Relaxed point defects in Sr2SiSe4 (Pnma)

Each is one defect in a periodic cell, named by the atoms that it adds and removes. Nearby atoms may have rearranged, and its site needn't be the most stable one. Unless it was free, the lattice is the bulk crystal's, which may come from another functional.

Na in place of one Sr atom (NaSe32Si8Sr15, charge +1), relaxed in r2SCAN+rVV10:
56
Lattice="0 9.1239 -6.6882 0 9.1239 6.6882 14.3795 0 0" pbc="T T T"
Se 4.634 9.631 -5.158
Se 11.675 9.579 -5.076
Se 1.242 6.953 -4.883
Se 0.609 11.419 -4.309
Si 12.616 11.41 -4.298
Sr 11.194 6.775 -3.598
Sr 7.141 9.132 -3.395
Sr 7.078 4.647 -3.319
Na 3.569 11.405 -3.016
Si 1.388 6.912 -2.615
Se 13.689 11.404 -2.246
Se 2.439 5.044 -1.809
Se 13.618 6.914 -1.779
Se 2.54 8.68 -1.809
Se 2.536 14.138 -1.808
Se 5.987 2.288 -1.582
Se 9.639 5.102 -1.577
Se 9.705 8.676 -1.596
Se 9.706 14.141 -1.597
Se 6.431 6.936 -1.474
Se 6.093 11.409 -1.537
Se 6.432 15.885 -1.472
Si 8.565 6.912 -0.678
Si 8.566 15.906 -0.678
Sr 10.134 2.283 -0.518
Sr 10.124 11.407 -0.179
Sr 14.355 4.591 -0.026
Sr 0.201 9.054 0.127
Sr 0.191 13.767 0.122
Sr 3.978 6.815 0.264
Sr 3.977 16.002 0.265
Si 5.769 2.286 0.681
Si 5.815 11.408 0.691
Se 7.92 2.286 1.51
Se 4.634 4.063 1.533
Se 4.655 9.612 1.512
Se 4.658 13.206 1.511
Se 11.668 4.114 1.614
Se 8.503 6.876 1.579
Se 8.508 15.943 1.579
Se 11.949 9.637 1.685
Se 7.891 11.409 1.702
Se 11.943 13.181 1.688
Se 1.244 6.74 1.803
Se 0.795 11.415 1.871
Si 13.033 11.41 2.642
Sr 11.191 6.918 3.088
Sr 7.139 4.563 3.296
Sr 7.075 9.05 3.371
Sr 3.275 11.411 3.627
Si 1.388 6.784 4.072
Se 13.618 6.786 4.906
Se 2.441 8.651 4.876
Se 13.043 11.41 4.932
Se 9.639 8.591 5.108
Sr 14.362 9.107 6.663

Na in place of one Sr atom (NaSe32Si8Sr15, charge +3), relaxed in r2SCAN+rVV10:
56
Lattice="0 9.1239 -6.6882 0 9.1239 6.6882 14.3795 0 0" pbc="T T T"
Se 11.648 9.578 -5.089
Se 4.659 9.653 -5.136
Se 1.256 6.944 -4.886
Se 0.6 11.412 -4.357
Si 12.594 11.407 -4.312
Sr 11.234 6.786 -3.606
Sr 7.2 9.154 -3.373
Sr 7.07 4.66 -3.333
Na 3.48 11.393 -2.932
Si 1.387 6.884 -2.621
Se 13.707 11.395 -2.286
Se 2.451 5.044 -1.788
Se 13.632 6.91 -1.778
Se 2.558 8.661 -1.833
Se 2.547 14.148 -1.818
Se 5.923 2.312 -1.584
Se 9.618 5.116 -1.585
Se 9.72 8.679 -1.568
Se 9.725 14.149 -1.566
Se 6.433 6.957 -1.469
Se 6.035 11.424 -1.536
Se 6.433 15.846 -1.447
Si 8.565 6.921 -0.675
Si 8.571 15.906 -0.668
Sr 10.194 2.287 -0.577
Sr 10.151 11.41 -0.141
Sr 14.336 4.584 -0.015
Sr 0.187 9.057 0.118
Sr 0.151 13.759 0.104
Sr 3.995 6.813 0.283
Sr 3.975 16.007 0.286
Si 5.8 2.287 0.672
Si 5.799 11.404 0.703
Se 7.944 2.282 1.457
Se 4.624 9.619 1.503
Se 4.637 13.197 1.502
Se 4.652 4.032 1.566
Se 11.646 4.114 1.607
Se 8.501 6.883 1.584
Se 8.524 15.964 1.589
Se 11.954 9.634 1.699
Se 7.866 11.392 1.701
Se 11.936 13.185 1.713
Se 1.28 6.736 1.799
Se 0.797 11.419 1.827
Si 13.048 11.411 2.631
Sr 11.219 6.917 3.071
Sr 7.212 4.546 3.308
Sr 7.03 9.038 3.386
Sr 3.194 11.411 3.632
Si 1.391 6.805 4.062
Se 13.631 6.789 4.892
Se 2.452 8.646 4.893
Se 13.092 11.408 4.916
Se 9.608 8.588 5.093
Sr 14.337 9.108 6.668

Na in place of one Sr atom (NaSe32Si8Sr15, charge +2, atomic moments summing to 0.6 μB), relaxed in r2SCAN+rVV10:
56
Lattice="0 9.1239 -6.6882 0 9.1239 6.6882 14.3795 0 0" pbc="T T T"
Se 4.654 9.661 -5.15
Se 11.657 9.579 -5.071
Se 1.252 6.954 -4.897
Se 0.607 11.416 -4.35
Si 12.608 11.409 -4.302
Sr 11.203 6.776 -3.603
Sr 7.192 9.139 -3.355
Sr 7.082 4.663 -3.333
Na 3.521 11.398 -2.921
Si 1.383 6.899 -2.63
Se 13.717 11.401 -2.273
Se 2.436 5.047 -1.8
Se 13.623 6.924 -1.787
Se 2.547 8.672 -1.831
Se 2.542 14.144 -1.83
Se 5.958 2.298 -1.587
Se 9.628 5.1 -1.577
Se 9.715 8.668 -1.568
Se 9.72 14.154 -1.568
Se 6.425 6.936 -1.465
Se 6.081 11.416 -1.533
Se 6.425 15.876 -1.455
Si 8.561 6.904 -0.673
Si 8.565 15.917 -0.672
Sr 10.177 2.285 -0.54
Sr 10.134 11.409 -0.159
Sr 14.323 4.591 -0.032
Sr 0.19 9.06 0.122
Sr 0.17 13.761 0.113
Sr 3.97 6.835 0.254
Sr 3.962 15.986 0.256
Si 5.822 2.283 0.664
Si 5.819 11.406 0.704
Se 7.945 2.283 1.498
Se 4.65 4.024 1.543
Se 4.651 9.615 1.511
Se 4.655 13.201 1.51
Se 11.653 4.114 1.622
Se 8.488 6.863 1.584
Se 8.497 15.965 1.585
Se 11.948 9.634 1.686
Se 7.885 11.402 1.718
Se 11.937 13.184 1.694
Se 1.261 6.734 1.79
Se 0.79 11.417 1.851
Si 13.032 11.411 2.633
Sr 11.197 6.923 3.079
Sr 7.197 4.556 3.33
Sr 7.066 9.032 3.367
Sr 3.229 11.41 3.62
Si 1.383 6.797 4.056
Se 13.622 6.779 4.893
Se 2.438 8.648 4.883
Se 13.064 11.408 4.921
Se 9.623 8.599 5.106
Sr 14.329 9.105 6.657
